Relaxed point defects in HfLiCu3S4 (P-43m)

Each is one defect in a periodic cell, named by the atoms that it adds and removes. Nearby atoms may have rearranged, and its site needn't be the most stable one. Unless it was free, the lattice is the bulk crystal's, which may come from another functional.

One interstitial Li atom (Cu36Hf12Li13S48, charge +1), loosely relaxed in r2SCAN:
109
Lattice="5.5777 11.1554 5.5777 5.5777 5.5777 -11.1554 -5.5777 11.1554 -5.5777" pbc="T T T"
S 1.381 18.116 -15.348
Li 2.781 13.937 -13.936
Cu -0.029 16.704 -13.932
Li 2.789 19.523 -13.756
S 1.375 15.372 -12.53
S 4.215 23.686 -12.515
Cu 5.499 8.368 -11.152
Hf -0.004 11.163 -11.161
Cu 2.782 11.154 -11.167
Hf 5.577 11.153 -11.154
Cu 0.003 13.95 -11.171
Hf 0.011 16.745 -11.157
Cu 2.795 16.729 -11.146
Hf 5.586 16.73 -11.143
Cu 5.589 19.525 -11.14
Cu 2.79 22.322 -11.138
Hf 5.58 22.309 -11.144
Cu 5.587 25.098 -11.143
S 4.197 9.797 -9.787
S 1.371 12.531 -9.791
S 6.932 12.533 -9.789
S -1.356 15.382 -9.802
S 4.209 15.364 -9.784
S 1.373 18.111 -9.783
S 6.949 18.104 -9.777
S 4.209 20.946 -9.778
Li -2.783 13.945 -8.551
Li 2.781 8.366 -8.356
Cu 0.032 11.128 -8.384
Cu 5.567 11.16 -8.362
Li 2.794 13.946 -8.373
Cu 0.005 16.739 -8.372
Cu 5.574 16.737 -8.357
Li 2.796 19.528 -8.359
Li 8.358 19.534 -8.372
Cu 5.576 22.319 -8.364
Li 8.365 13.955 -8.35
S 4.213 6.952 -6.953
S -1.378 12.537 -6.965
S 6.945 20.949 -6.952
S 1.358 9.797 -6.945
S 6.935 9.808 -6.934
S 4.207 12.534 -6.948
S 1.374 15.377 -6.945
S 6.949 15.375 -6.937
S 4.207 18.108 -6.938
S 9.784 18.099 -6.946
S 1.367 20.942 -6.945
S 4.207 23.69 -6.95
Cu 2.793 5.583 -5.593
Cu -0.006 8.362 -5.588
Cu 5.569 8.375 -5.572
Cu -2.789 11.071 -5.577
Hf -0.004 11.157 -5.573
Cu 2.787 11.157 -5.591
Hf 5.571 11.168 -5.568
Li -2.788 13.947 -5.579
Cu 0.08 13.943 -5.579
Cu 5.576 13.955 -5.568
Hf -0.002 16.73 -5.575
Cu 2.793 16.737 -5.567
Hf 5.577 16.742 -5.568
Cu 8.365 16.744 -5.564
Cu 0 19.524 -5.568
Cu 5.582 19.531 -5.577
Cu 2.79 22.311 -5.587
S 1.37 6.952 -4.213
S -1.365 9.779 -4.208
S 4.2 9.793 -4.211
S 1.373 12.516 -4.208
S 6.944 12.531 -4.199
S -1.382 15.358 -4.185
S 4.208 15.373 -4.197
S 9.796 15.376 -4.211
S 1.361 18.099 -4.21
S 6.949 18.117 -4.201
S 4.208 20.95 -4.206
Cu -0.033 5.613 -2.807
Li 2.788 8.375 -2.795
Cu -0.003 11.151 -2.781
Cu 5.573 11.155 -2.786
Li 8.365 13.947 -2.79
Li 2.8 13.952 -2.777
Cu 5.584 16.74 -2.786
Cu 0.033 16.768 -2.767
Li 2.801 19.517 -2.798
S 1.379 4.202 -1.392
S -1.366 6.941 -1.367
S 4.219 6.951 -1.365
S 1.371 9.79 -1.372
S -1.352 12.517 -1.35
S 4.208 12.526 -1.365
S 1.375 15.371 -1.366
S 6.953 15.367 -1.374
S 4.209 18.105 -1.371
S 1.365 20.938 -1.371
Hf 0.004 0.004 -0.004
Cu 2.786 5.656 0
Cu -0.008 8.369 -0.013
Cu 2.79 11.161 0.004
Hf 5.573 11.153 -0.002
Cu 5.574 13.948 -0.008
Cu 2.792 16.744 0.001
Hf 5.581 16.73 -0.005
S 4.206 9.79 1.378
S 6.936 12.519 1.355
S 4.207 15.371 1.371
S 1.375 18.105 1.375
Cu 5.58 11.157 2.784

One Li vacancy (Cu36Hf12Li11S48, charge -1), relaxed in r2SCAN:
107
Lattice="5.5777 11.1554 5.5777 5.5777 5.5777 -11.1554 -5.5777 11.1554 -5.5777" pbc="T T T"
Cu 0.016 16.759 -13.953
S 4.214 12.53 -12.516
S 1.372 15.375 -12.528
S 4.212 18.111 -12.519
S 4.205 23.683 -12.526
Hf 0.004 11.165 -11.154
Cu 2.792 11.16 -11.15
Cu 0.005 13.957 -11.16
Hf 0.009 16.748 -11.16
Cu 2.799 16.759 -11.174
Cu 2.777 22.303 -11.172
S 4.209 9.795 -9.782
S 1.37 12.537 -9.784
S -1.365 15.38 -9.789
S 4.202 15.371 -9.783
S 1.374 18.117 -9.792
S 4.206 20.951 -9.787
Li 2.796 8.38 -8.359
Cu 5.595 11.147 -8.354
Cu -0.004 11.168 -8.361
Li -2.782 13.958 -8.358
Li 2.795 13.956 -8.361
Cu 5.581 16.735 -8.367
Cu 0.011 16.751 -8.369
Li 2.79 19.529 -8.375
Cu 5.573 22.313 -8.369
S 1.374 15.369 -6.951
S 1.372 20.957 -6.951
S 4.211 6.958 -6.945
S 1.366 9.801 -6.942
S 6.944 9.798 -6.945
S -1.369 12.534 -6.944
S 4.206 12.535 -6.948
S 6.945 15.367 -6.945
S 4.215 18.112 -6.948
S 6.949 20.951 -6.949
S 4.21 23.689 -6.945
Hf 0.002 5.587 -5.574
Cu 2.792 5.592 -5.581
Cu -0.005 8.379 -5.573
Cu 5.595 8.386 -5.594
Cu -2.799 11.182 -5.562
Hf -0.004 11.17 -5.569
Cu 2.784 11.174 -5.568
Hf 5.58 11.16 -5.578
Cu -0.016 13.963 -5.561
Cu 5.571 13.952 -5.573
Hf 0 16.738 -5.576
Cu 2.788 16.747 -5.583
Hf 5.579 16.739 -5.578
Cu 8.366 16.736 -5.582
Cu 0.005 19.529 -5.584
Cu 5.578 19.531 -5.579
Cu 2.789 22.32 -5.579
S 1.37 6.959 -4.206
S -1.373 9.798 -4.205
S 4.204 9.792 -4.203
S -4.211 12.532 -4.21
S 1.363 12.539 -4.203
S 6.949 12.537 -4.204
S -1.367 15.376 -4.211
S 4.204 15.38 -4.205
S 9.782 15.371 -4.202
S 1.372 18.115 -4.205
S 6.947 18.112 -4.208
S 4.208 20.951 -4.207
Cu 0.004 5.582 -2.783
Li -2.787 8.376 -2.787
Li 2.794 8.379 -2.783
Cu -0.019 11.181 -2.777
Cu 5.572 11.168 -2.787
Li 2.78 13.951 -2.787
Li 8.369 13.953 -2.796
Cu -0.018 16.725 -2.799
Cu 5.576 16.742 -2.787
Li 2.781 19.53 -2.786
S 1.372 4.217 -1.369
S 4.207 6.958 -1.371
S 1.372 9.793 -1.375
S 4.206 12.534 -1.36
S 1.367 15.373 -1.373
S 6.948 15.374 -1.37
S 4.209 18.112 -1.367
S 1.375 20.948 -1.372
Hf 0.004 0.008 0.004
Cu 0.017 2.787 0.017
Hf 0.008 5.58 0.009
Cu 2.799 5.57 0.016
Cu 0.009 8.373 0.009
Hf -0.002 11.165 -0.002
Cu 2.786 11.158 0.004
Hf 5.578 11.161 0.002
Cu -0.016 13.943 -0.018
Cu 5.577 13.953 0.001
Hf -0.006 16.736 -0.006
Cu 2.783 16.736 -0.006
Cu -0.009 19.527 -0.009
S 1.373 6.952 1.374
S 4.21 9.79 1.368
S 1.371 12.538 1.372
S 6.946 12.534 1.371
S 4.206 15.375 1.371
S 1.364 18.108 1.365
Li 2.79 8.366 2.79
Cu 5.574 11.157 2.791
Li 2.79 13.945 2.79
S 4.207 12.536 4.208
